Relaxed structures from a DFT study of Si at the coincidence interface of Rh(111) with N-terminated TiN(111)

They can include metastable forms and reference structures, such as a clean host or a free molecule. Learned potentials proposed many of the starting structures, and made any amorphous part.

A periodic cell (N52Rh95SiTi39), relaxed in r2SCAN with the first 42 atoms held:
187
Lattice="10.7495 0 0 -5.3747 9.3093 0 -5.3747 3.1031 21.6533" pbc="T T T"
Ti 5.374 3.112 17.783
Ti -2.484 3.81 17.783
Ti 0.38 4.551 17.793
Ti 3.301 5.223 17.793
Ti -4.519 5.936 17.786
Ti -1.626 6.723 17.834
Ti 1.259 7.416 17.793
Ti -6.606 8.067 17.834
Ti -0.823 9.596 17.786
Ti -8.7 10.267 17.783
Ti -5.842 10.967 17.786
Ti -2.952 11.709 17.834
Ti -3.728 8.833 17.927
N 0.761 2.892 18.72
N 3.7 3.566 18.724
N -1.254 5.034 18.724
N 1.647 5.73 18.673
N -6.202 6.382 18.72
N -0.368 7.916 18.72
N 2.494 8.59 18.724
N -3.282 7.118 18.843
N -5.437 9.304 18.843
N -2.466 10.077 18.843
N -4.146 4.289 18.853
N 0.416 10.743 18.853
N -7.455 11.467 18.853
Rh -2.357 3.338 20.601
Rh 0.396 3.372 20.629
Rh 3.08 3.438 20.626
Rh -5.03 3.458 20.601
Rh -1.055 5.634 20.626
Rh -6.436 5.826 20.629
Rh -3.788 5.757 20.551
Rh -2.447 7.959 20.623
Rh 0.23 7.992 20.629
Rh -7.835 8.117 20.626
Rh -5.126 8.16 20.623
Rh -1.035 10.319 20.551
Rh -9.172 10.393 20.601
Rh -6.362 10.422 20.551
Rh -3.612 10.38 20.623
Rh 1.647 5.73 20.652
Rh 2.971 1.827 1.129
Rh 0.285 1.858 1.132
Rh 4.317 4.142 1.148
Rh 1.606 4.163 1.128
Rh -2.399 6.529 1.128
Rh 0.306 6.545 1.123
Rh 3.022 6.482 1.129
Rh 5.678 6.488 1.134
Rh -1.028 8.842 1.131
Rh 1.687 8.838 1.149
Rh 4.362 8.829 1.134
Rh 5.684 1.846 1.151
Rh 8.369 1.856 1.153
Rh -1.066 4.207 1.153
Rh 7.016 4.176 1.151
Rh -3.731 8.832 1.152
Rh -1.041 1.06 3.332
Rh 1.642 1.07 3.313
Rh 4.328 1.078 3.317
Rh 7.023 1.066 3.332
Rh -2.375 3.4 3.335
Rh 0.3 3.4 3.318
Rh 2.98 3.41 3.321
Rh 5.675 3.411 3.321
Rh -3.722 5.736 3.326
Rh -1.035 5.73 3.322
Rh 1.644 5.734 3.322
Rh 4.329 5.737 3.32
Rh -5.072 8.054 3.321
Rh -2.385 8.058 3.312
Rh 0.303 8.053 3.312
Rh 2.991 8.05 3.335
Rh -1.045 2.611 5.527
Rh 1.619 2.632 5.479
Rh 4.334 2.642 5.483
Rh 7.041 2.64 5.487
Rh -2.383 4.947 5.524
Rh 0.298 4.943 5.518
Rh 2.99 4.959 5.513
Rh 5.686 4.96 5.51
Rh -3.723 7.283 5.527
Rh -1.042 7.257 5.481
Rh 1.639 7.286 5.514
Rh 4.337 7.285 5.53
Rh -5.07 9.603 5.536
Rh -2.388 9.608 5.502
Rh 0.298 9.617 5.502
Rh 2.983 9.61 5.544
Rh 2.978 1.9 7.631
Rh 5.667 1.917 7.641
Rh 0.324 1.819 7.729
Rh 8.345 1.808 7.744
Rh -1.014 4.123 7.721
Rh -3.681 4.193 7.71
Rh 1.65 4.175 7.7
Rh 4.345 4.245 7.686
Rh -5.05 6.548 7.726
Rh -2.363 6.478 7.701
Rh 0.292 6.488 7.695
Rh 2.971 6.529 7.71
Rh -3.724 8.838 7.704
Rh -1.073 8.808 7.669
Rh 1.595 8.842 7.719
Rh 4.316 8.84 7.739
Si -1.07 10.374 9.439
Rh -2.394 3.267 9.898
Rh 0.428 3.286 9.888
Rh 3.132 3.435 9.876
Rh 5.711 3.55 9.853
Rh -1.023 5.593 9.887
Rh -3.68 5.691 9.936
Rh 1.648 5.719 9.863
Rh 4.344 5.859 9.886
Rh -2.41 7.935 9.912
Rh 0.174 7.984 9.877
Rh 2.864 8.131 9.884
Rh -5.064 8.178 9.917
Rh -3.371 10.342 9.987
Rh -6.481 10.358 9.976
Rh 1.205 10.394 10.002
N -2.021 2.144 11.664
N -4.168 4.333 11.688
N -3.305 7.183 11.678
N -5.38 9.303 11.674
N 0.803 2.868 11.8
N 3.682 3.524 11.813
N -1.253 5.076 11.798
N 1.649 5.73 11.841
N 4.545 6.428 11.793
N -0.405 7.907 11.809
N 2.519 8.583 11.8
N -2.503 10.037 11.811
N 0.392 10.725 11.827
Ti 7.044 2.639 12.623
Ti -0.848 3.392 12.682
Ti 2.043 4.044 12.717
Ti 4.924 4.74 12.683
Ti -2.935 5.531 12.735
Ti -0.006 6.237 12.722
Ti 2.908 6.917 12.723
Ti -4.975 7.65 12.736
Ti -2.081 8.352 12.747
Ti 0.863 9.063 12.711
Ti -6.995 9.799 12.735
Ti -4.143 10.501 12.742
Ti 4.125 1.871 12.806
N -2.49 3.817 14.025
N 2.456 2.386 14.096
N 5.379 3.111 14.05
N 0.403 4.539 14.082
N 3.304 5.249 14.084
N -4.55 5.979 14.055
N -1.67 6.692 14.072
N 1.236 7.404 14.091
N -6.611 8.119 14.067
N -3.737 8.831 14.08
N -0.843 9.546 14.09
N 2.073 10.273 14.051
N -5.799 10.977 14.068
Ti -4.146 4.286 15.235
Ti -7.458 11.474 15.244
Ti 0.798 2.852 15.264
Ti 3.719 3.562 15.272
Ti -1.273 5.025 15.261
Ti 1.646 5.729 15.258
Ti -6.184 6.436 15.259
Ti -3.312 7.173 15.297
Ti -0.423 7.902 15.27
Ti 2.501 8.61 15.267
Ti -5.375 9.296 15.294
Ti -2.509 10.022 15.309
Ti 0.431 10.749 15.261
N 2.056 4.057 16.438
N -0.009 6.209 16.437
N 2.892 6.923 16.436
N -3.726 2.63 16.47
N -0.847 3.341 16.456
N 4.963 4.769 16.457
N -2.904 5.486 16.47
N -4.962 7.644 16.501
N -2.084 8.358 16.504
N 0.824 9.082 16.46
N -7.04 9.797 16.47
N -4.144 10.495 16.505
N -1.239 11.221 16.474

A periodic cell (N52Rh95SiTi39), relaxed in r2SCAN with the first 42 atoms held:
187
Lattice="10.7495 0 0 -5.3747 9.3093 0 -5.3747 3.1031 21.6533" pbc="T T T"
Ti 5.374 3.112 17.783
Ti -2.484 3.81 17.783
Ti 0.38 4.551 17.793
Ti 3.301 5.223 17.793
Ti -4.519 5.936 17.786
Ti -1.626 6.723 17.834
Ti 1.259 7.416 17.793
Ti -6.606 8.067 17.834
Ti -0.823 9.596 17.786
Ti -8.7 10.267 17.783
Ti -5.842 10.967 17.786
Ti -2.952 11.709 17.834
Ti -3.728 8.833 17.927
N 0.761 2.892 18.72
N 3.7 3.566 18.724
N -1.254 5.034 18.724
N 1.647 5.73 18.673
N -6.202 6.382 18.72
N -0.368 7.916 18.72
N 2.494 8.59 18.724
N -3.282 7.118 18.843
N -5.437 9.304 18.843
N -2.466 10.077 18.843
N -4.146 4.289 18.853
N 0.416 10.743 18.853
N -7.455 11.467 18.853
Rh -2.357 3.338 20.601
Rh 0.396 3.372 20.629
Rh 3.08 3.438 20.626
Rh -5.03 3.458 20.601
Rh -1.055 5.634 20.626
Rh -6.436 5.826 20.629
Rh -3.788 5.757 20.551
Rh -2.447 7.959 20.623
Rh 0.23 7.992 20.629
Rh -7.835 8.117 20.626
Rh -5.126 8.16 20.623
Rh -1.035 10.319 20.551
Rh -9.172 10.393 20.601
Rh -6.362 10.422 20.551
Rh -3.612 10.38 20.623
Rh 1.647 5.73 20.652
Rh 2.973 1.825 1.141
Rh 0.29 1.857 1.141
Rh 1.609 4.161 1.133
Rh -2.398 6.532 1.141
Rh 0.307 6.545 1.133
Rh 3.023 6.48 1.133
Rh 5.678 6.489 1.141
Rh -1.029 8.84 1.141
Rh 4.364 8.829 1.141
Rh 5.684 1.845 1.161
Rh 8.368 1.856 1.161
Rh 4.32 4.139 1.156
Rh -1.066 4.208 1.156
Rh 7.015 4.175 1.161
Rh -3.729 8.833 1.17
Rh 1.686 8.839 1.156
Rh -1.039 1.068 3.338
Rh 1.645 1.075 3.342
Rh 4.33 1.076 3.337
Rh 7.023 1.069 3.347
Rh -2.38 3.406 3.346
Rh 0.306 3.404 3.328
Rh 2.983 3.402 3.341
Rh 5.673 3.403 3.346
Rh -3.723 5.733 3.337
Rh -1.036 5.735 3.34
Rh 1.647 5.729 3.333
Rh 4.332 5.73 3.327
Rh 2.994 8.049 3.341
Rh -5.071 8.053 3.342
Rh -2.382 8.058 3.341
Rh 0.304 8.052 3.327
Rh -1.044 2.617 5.53
Rh 1.641 2.619 5.531
Rh 4.335 2.624 5.545
Rh 7.022 2.624 5.542
Rh -2.385 4.95 5.545
Rh 0.301 4.95 5.521
Rh 2.993 4.95 5.522
Rh 5.685 4.952 5.529
Rh -3.723 7.28 5.545
Rh -1.041 7.286 5.53
Rh 1.648 7.283 5.521
Rh 4.341 7.278 5.531
Rh -5.072 9.602 5.545
Rh -2.387 9.609 5.545
Rh 0.3 9.614 5.53
Rh 2.99 9.608 5.546
Rh 0.319 1.822 7.728
Rh 8.366 1.806 7.744
Rh 2.983 1.874 7.734
Rh 5.639 1.871 7.744
Rh -1.015 4.144 7.712
Rh -3.69 4.199 7.743
Rh 1.65 4.2 7.719
Rh 4.348 4.216 7.711
Rh -2.36 6.497 7.735
Rh 0.319 6.489 7.718
Rh 2.968 6.497 7.72
Rh 5.693 6.531 7.728
Rh -3.727 8.83 7.722
Rh -1.072 8.83 7.728
Rh 1.605 8.825 7.713
Rh 4.318 8.813 7.735
Rh -2.322 3.297 9.903
Rh 0.375 3.356 9.882
Rh 3.041 3.518 9.888
Rh 5.735 3.506 9.9
Rh -0.962 5.625 9.888
Rh 4.335 5.813 9.883
Rh -2.411 7.999 9.922
Rh 0.228 8.014 9.883
Rh 2.863 8.042 9.889
Rh -5.107 8.107 9.923
Rh -3.666 10.388 9.922
Rh 1.526 10.38 9.905
Rh -3.657 5.701 9.983
Si 1.649 5.729 9.965
Rh -6.472 10.334 9.981
Rh -1.055 10.456 9.979
N -2.02 2.157 11.68
N -4.173 4.343 11.678
N -3.312 7.17 11.662
N -5.378 9.306 11.662
N -2.493 10.027 11.662
N 0.386 10.695 11.681
N 0.806 2.88 11.794
N 3.661 3.554 11.804
N -1.245 5.076 11.804
N 1.647 5.73 11.768
N 4.535 6.429 11.794
N -0.401 7.884 11.793
N 2.525 8.563 11.804
Ti 7.022 2.628 12.598
Ti 4.116 1.867 12.734
Ti -0.843 3.391 12.682
Ti 2.045 4.035 12.748
Ti 4.92 4.745 12.681
Ti -2.932 5.523 12.737
Ti -0.02 6.235 12.749
Ti 2.916 6.924 12.749
Ti -4.973 7.649 12.734
Ti -2.08 8.348 12.734
Ti 0.864 9.059 12.683
Ti -6.993 9.801 12.736
Ti -4.132 10.504 12.732
N 5.375 3.103 14.022
N -2.494 3.817 14.021
N 2.06 10.274 14.022
N 2.47 2.376 14.064
N 0.406 4.538 14.081
N 3.299 5.252 14.081
N -4.55 5.976 14.053
N -1.67 6.695 14.063
N 1.235 7.4 14.081
N -6.608 8.121 14.064
N -3.728 8.833 14.055
N -0.842 9.551 14.053
N -5.79 10.974 14.054
Ti -4.148 4.282 15.231
Ti 0.424 10.746 15.231
Ti -7.46 11.474 15.231
Ti 0.797 2.848 15.263
Ti 3.721 3.555 15.259
Ti -1.274 5.023 15.26
Ti 1.647 5.73 15.261
Ti -6.182 6.435 15.263
Ti -3.303 7.18 15.284
Ti -0.425 7.907 15.262
Ti 2.493 8.614 15.259
Ti -5.373 9.292 15.284
Ti -2.507 10.029 15.284
N 2.057 4.055 16.433
N -0.01 6.213 16.433
N 2.892 6.924 16.434
N -3.728 2.627 16.458
N -0.847 3.339 16.453
N 4.964 4.767 16.453
N -2.907 5.484 16.465
N -4.96 7.644 16.498
N -2.082 8.36 16.497
N 0.823 9.085 16.453
N -7.04 9.798 16.465
N -4.142 10.494 16.497
N -1.238 11.219 16.465

A periodic cell (N52Rh95SiTi39), relaxed in r2SCAN with the first 42 atoms held:
187
Lattice="10.7495 0 0 -5.3747 9.3093 0 -5.3747 3.1031 21.6533" pbc="T T T"
Ti 5.374 3.112 17.783
Ti -2.484 3.81 17.783
Ti 0.38 4.551 17.793
Ti 3.301 5.223 17.793
Ti -4.519 5.936 17.786
Ti -1.626 6.723 17.834
Ti 1.259 7.416 17.793
Ti -6.606 8.067 17.834
Ti -0.823 9.596 17.786
Ti -8.7 10.267 17.783
Ti -5.842 10.967 17.786
Ti -2.952 11.709 17.834
Ti -3.728 8.833 17.927
N 0.761 2.892 18.72
N 3.7 3.566 18.724
N -1.254 5.034 18.724
N 1.647 5.73 18.673
N -6.202 6.382 18.72
N -0.368 7.916 18.72
N 2.494 8.59 18.724
N -3.282 7.118 18.843
N -5.437 9.304 18.843
N -2.466 10.077 18.843
N -4.146 4.289 18.853
N 0.416 10.743 18.853
N -7.455 11.467 18.853
Rh -2.357 3.338 20.601
Rh 0.396 3.372 20.629
Rh 3.08 3.438 20.626
Rh -5.03 3.458 20.601
Rh -1.055 5.634 20.626
Rh -6.436 5.826 20.629
Rh -3.788 5.757 20.551
Rh -2.447 7.959 20.623
Rh 0.23 7.992 20.629
Rh -7.835 8.117 20.626
Rh -5.126 8.16 20.623
Rh -1.035 10.319 20.551
Rh -9.172 10.393 20.601
Rh -6.362 10.422 20.551
Rh -3.612 10.38 20.623
Rh 1.647 5.73 20.652
Rh 2.98 1.826 1.137
Rh 0.294 1.858 1.138
Rh 1.616 4.161 1.132
Rh -2.393 6.529 1.147
Rh 0.314 6.545 1.135
Rh 3.03 6.482 1.133
Rh 5.685 6.487 1.138
Rh -1.022 8.841 1.141
Rh 4.37 8.83 1.138
Rh 5.691 1.845 1.159
Rh 8.373 1.857 1.16
Rh 4.325 4.138 1.156
Rh -1.058 4.21 1.158
Rh 7.022 4.174 1.159
Rh -3.72 8.832 1.161
Rh 1.692 8.839 1.156
Rh -1.028 1.069 3.336
Rh 1.655 1.073 3.325
Rh 4.341 1.077 3.336
Rh 7.035 1.069 3.346
Rh -2.368 3.405 3.345
Rh 0.317 3.404 3.324
Rh 2.995 3.403 3.342
Rh 5.684 3.402 3.344
Rh -3.709 5.732 3.341
Rh 1.661 5.731 3.328
Rh 4.345 5.732 3.325
Rh -5.057 8.054 3.328
Rh -2.369 8.061 3.339
Rh 0.317 8.054 3.329
Rh 3.007 8.05 3.343
Rh -1.02 5.736 3.352
Rh -1.029 2.617 5.53
Rh 1.657 2.619 5.521
Rh 4.348 2.628 5.543
Rh 7.035 2.628 5.538
Rh -2.367 4.948 5.549
Rh 0.318 4.949 5.521
Rh 3.018 4.95 5.516
Rh 5.708 4.956 5.52
Rh -3.707 7.279 5.539
Rh -1.024 7.286 5.537
Rh 1.664 7.284 5.526
Rh 4.358 7.276 5.534
Rh -5.054 9.603 5.537
Rh -2.37 9.607 5.533
Rh 0.313 9.619 5.531
Rh 3.004 9.612 5.544
Rh 0.333 1.821 7.724
Rh 8.377 1.812 7.747
Rh 3.004 1.876 7.733
Rh 5.663 1.877 7.73
Rh -0.987 4.145 7.721
Rh -3.669 4.195 7.733
Rh 1.679 4.177 7.688
Rh -5.034 6.518 7.727
Rh -2.347 6.494 7.74
Rh 0.321 6.492 7.711
Rh 3.002 6.51 7.705
Rh -3.705 8.825 7.701
Rh -1.056 8.838 7.738
Rh 1.616 8.824 7.72
Rh 4.342 8.817 7.731
Rh 4.336 4.197 7.751
Rh -2.272 3.291 9.923
Rh 0.499 3.325 9.886
Si 3.18 3.541 9.94
Rh 5.774 3.503 9.885
Rh -0.975 5.619 9.895
Rh 1.72 5.68 9.869
Rh 4.371 5.831 9.881
Rh -2.4 8.017 9.92
Rh 0.234 8.012 9.892
Rh -5.068 8.126 9.927
Rh 2.906 8.082 9.891
Rh -3.656 10.36 9.903
Rh 1.527 10.39 9.911
Rh -3.64 5.7 9.969
Rh -6.437 10.337 9.959
Rh -1.072 10.573 9.96
N -2.027 2.162 11.684
N 3.578 3.544 11.726
N -4.186 4.346 11.677
N -3.318 7.177 11.661
N -5.385 9.307 11.672
N -2.503 10.037 11.663
N 0.37 10.702 11.682
N 0.797 2.883 11.82
N -1.26 5.076 11.795
N 4.534 6.427 11.796
N -0.416 7.9 11.784
N 2.526 8.572 11.795
N 1.646 5.717 11.857
Ti 7.008 2.631 12.593
Ti 4.103 1.863 12.745
Ti -0.86 3.396 12.693
Ti 4.903 4.744 12.666
Ti -2.943 5.53 12.737
Ti -0.015 6.241 12.722
Ti 2.899 6.91 12.725
Ti -4.976 7.652 12.738
Ti -2.086 8.354 12.736
Ti 0.859 9.066 12.676
Ti -7 9.807 12.735
Ti -4.14 10.507 12.727
Ti 2 4.051 12.803
N 5.359 3.106 14.007
N -2.504 3.819 14.021
N -4.562 5.973 14.043
N -0.852 9.552 14.049
N 2.053 10.277 14.02
N 2.465 2.375 14.072
N 0.385 4.542 14.095
N 3.298 5.245 14.084
N -1.677 6.696 14.064
N 1.228 7.409 14.083
N -6.617 8.121 14.067
N -3.735 8.834 14.059
N -5.797 10.974 14.06
Ti -4.153 4.282 15.226
Ti 0.417 10.748 15.228
Ti -7.47 11.473 15.233
Ti 0.791 2.842 15.274
Ti 3.717 3.557 15.262
Ti -1.272 5.026 15.257
Ti 1.64 5.737 15.271
Ti -6.192 6.434 15.256
Ti -3.318 7.176 15.287
Ti -0.435 7.914 15.255
Ti 2.489 8.614 15.256
Ti -5.377 9.297 15.287
Ti -2.513 10.026 15.289
N 2.054 4.056 16.437
N -0.016 6.215 16.436
N 2.888 6.927 16.435
N -3.732 2.628 16.458
N -0.853 3.34 16.455
N 4.959 4.767 16.451
N -2.914 5.484 16.462
N -4.964 7.644 16.497
N -2.087 8.358 16.497
N 0.819 9.085 16.451
N -7.045 9.798 16.464
N -4.147 10.493 16.503
N -1.242 11.22 16.464

A periodic cell (N52Rh95SiTi39), relaxed in r2SCAN with the first 42 atoms held:
187
Lattice="10.7495 0 0 -5.3747 9.3093 0 -5.3747 3.1031 21.6533" pbc="T T T"
Ti 5.374 3.112 17.783
Ti -2.484 3.81 17.783
Ti 0.38 4.551 17.793
Ti 3.301 5.223 17.793
Ti -4.519 5.936 17.786
Ti -1.626 6.723 17.834
Ti 1.259 7.416 17.793
Ti -6.606 8.067 17.834
Ti -0.823 9.596 17.786
Ti -8.7 10.267 17.783
Ti -5.842 10.967 17.786
Ti -2.952 11.709 17.834
Ti -3.728 8.833 17.927
N 0.761 2.892 18.72
N 3.7 3.566 18.724
N -1.254 5.034 18.724
N 1.647 5.73 18.673
N -6.202 6.382 18.72
N -0.368 7.916 18.72
N 2.494 8.59 18.724
N -3.282 7.118 18.843
N -5.437 9.304 18.843
N -2.466 10.077 18.843
N -4.146 4.289 18.853
N 0.416 10.743 18.853
N -7.455 11.467 18.853
Rh -2.357 3.338 20.601
Rh 0.396 3.372 20.629
Rh 3.08 3.438 20.626
Rh -5.03 3.458 20.601
Rh -1.055 5.634 20.626
Rh -6.436 5.826 20.629
Rh -3.788 5.757 20.551
Rh -2.447 7.959 20.623
Rh 0.23 7.992 20.629
Rh -7.835 8.117 20.626
Rh -5.126 8.16 20.623
Rh -1.035 10.319 20.551
Rh -9.172 10.393 20.601
Rh -6.362 10.422 20.551
Rh -3.612 10.38 20.623
Rh 1.647 5.73 20.652
Rh 2.966 1.825 1.138
Rh 0.283 1.857 1.148
Rh 1.601 4.16 1.134
Rh -2.407 6.53 1.138
Rh 0.298 6.545 1.132
Rh 3.016 6.479 1.134
Rh 5.67 6.486 1.139
Rh -1.035 8.84 1.139
Rh 4.355 8.83 1.14
Rh 5.677 1.845 1.159
Rh 8.361 1.854 1.161
Rh 4.311 4.138 1.156
Rh -1.073 4.207 1.155
Rh 7.007 4.173 1.16
Rh -3.738 8.833 1.16
Rh 1.678 8.837 1.154
Rh -1.055 1.063 3.347
Rh 1.63 1.069 3.336
Rh 4.315 1.075 3.332
Rh 7.009 1.067 3.342
Rh -2.395 3.404 3.344
Rh 0.29 3.403 3.335
Rh 2.969 3.401 3.341
Rh 5.659 3.402 3.345
Rh -3.737 5.732 3.338
Rh -1.051 5.735 3.339
Rh 1.633 5.726 3.328
Rh 4.317 5.73 3.329
Rh 2.981 8.046 3.339
Rh -5.083 8.051 3.331
Rh -2.396 8.055 3.328
Rh 0.29 8.05 3.329
Rh -1.063 2.614 5.53
Rh 1.624 2.617 5.535
Rh 4.316 2.621 5.537
Rh 7.003 2.623 5.538
Rh -2.405 4.949 5.541
Rh 0.278 4.941 5.517
Rh 2.974 4.949 5.528
Rh 5.668 4.95 5.53
Rh -3.74 7.28 5.543
Rh -1.056 7.287 5.534
Rh 1.624 7.279 5.516
Rh 4.319 7.275 5.536
Rh -5.09 9.601 5.548
Rh -2.408 9.606 5.529
Rh 0.276 9.613 5.523
Rh 2.971 9.609 5.538
Rh 0.289 1.819 7.738
Rh 8.336 1.8 7.741
Rh 2.958 1.862 7.716
Rh 5.62 1.876 7.73
Rh -1.04 4.139 7.711
Rh 1.621 4.183 7.708
Rh 4.32 4.213 7.718
Rh 7.038 4.186 7.745
Rh -2.39 6.489 7.726
Rh 0.277 6.515 7.724
Rh 2.959 6.509 7.708
Rh 5.671 6.533 7.737
Rh -3.74 8.827 7.712
Rh 1.589 8.831 7.69
Rh 4.291 8.821 7.736
Rh -1.057 8.816 7.767
Rh -2.375 3.273 9.908
Rh 0.341 3.346 9.895
Rh 3.029 3.468 9.899
Rh 5.712 3.484 9.9
Rh -1.046 5.636 9.877
Rh 1.612 5.732 9.863
Rh 4.316 5.834 9.894
Rh -2.389 7.995 9.91
Si 0.139 7.952 9.925
Rh -5.127 8.114 9.921
Rh 2.772 8.07 9.898
Rh 1.418 10.324 9.91
Rh -3.703 10.37 9.916
Rh -1.122 10.45 9.911
Rh -3.687 5.7 9.976
Rh -6.524 10.322 9.977
N -2.013 2.151 11.676
N -4.167 4.346 11.674
N -3.295 7.175 11.666
N -0.304 7.905 11.705
N -5.371 9.306 11.657
N -2.475 10.022 11.652
N 0.416 10.688 11.722
N 0.809 2.867 11.786
N 3.672 3.545 11.795
N -1.241 5.086 11.805
N 1.652 5.734 11.849
N 4.551 6.431 11.793
N 2.521 8.578 11.821
Ti 7.036 2.635 12.596
Ti 4.14 1.858 12.719
Ti -0.836 3.39 12.681
Ti 2.043 4.041 12.728
Ti 4.925 4.74 12.683
Ti -2.922 5.53 12.726
Ti 0.008 6.231 12.737
Ti 2.916 6.916 12.724
Ti -4.963 7.652 12.726
Ti -2.065 8.353 12.724
Ti -6.984 9.801 12.741
Ti -4.119 10.498 12.733
Ti 0.892 9.088 12.779
N 5.383 3.104 14.024
N -2.487 3.82 14.021
N -3.711 8.833 14.044
N -0.835 9.547 14.047
N 2.082 10.283 14.038
N 2.478 2.378 14.064
N 0.408 4.536 14.08
N 3.311 5.25 14.084
N -4.539 5.979 14.051
N -1.654 6.701 14.052
N 1.243 7.407 14.094
N -6.599 8.121 14.069
N -5.779 10.975 14.053
Ti -4.139 4.286 15.23
Ti 0.428 10.754 15.244
Ti -7.458 11.467 15.231
Ti 0.803 2.853 15.258
Ti 3.724 3.554 15.255
Ti -1.267 5.029 15.257
Ti 1.657 5.733 15.259
Ti -6.175 6.437 15.261
Ti -3.301 7.182 15.28
Ti -0.42 7.903 15.263
Ti 2.507 8.609 15.272
Ti -5.351 9.298 15.284
Ti -2.489 10.026 15.28
N 2.063 4.054 16.433
N -0.007 6.213 16.434
N 2.9 6.924 16.438
N -3.723 2.631 16.462
N -0.841 3.343 16.45
N 4.968 4.768 16.451
N -2.903 5.485 16.464
N -4.954 7.645 16.498
N -2.076 8.361 16.496
N 0.828 9.084 16.455
N -7.03 9.798 16.466
N -4.136 10.495 16.495
N -1.234 11.221 16.466
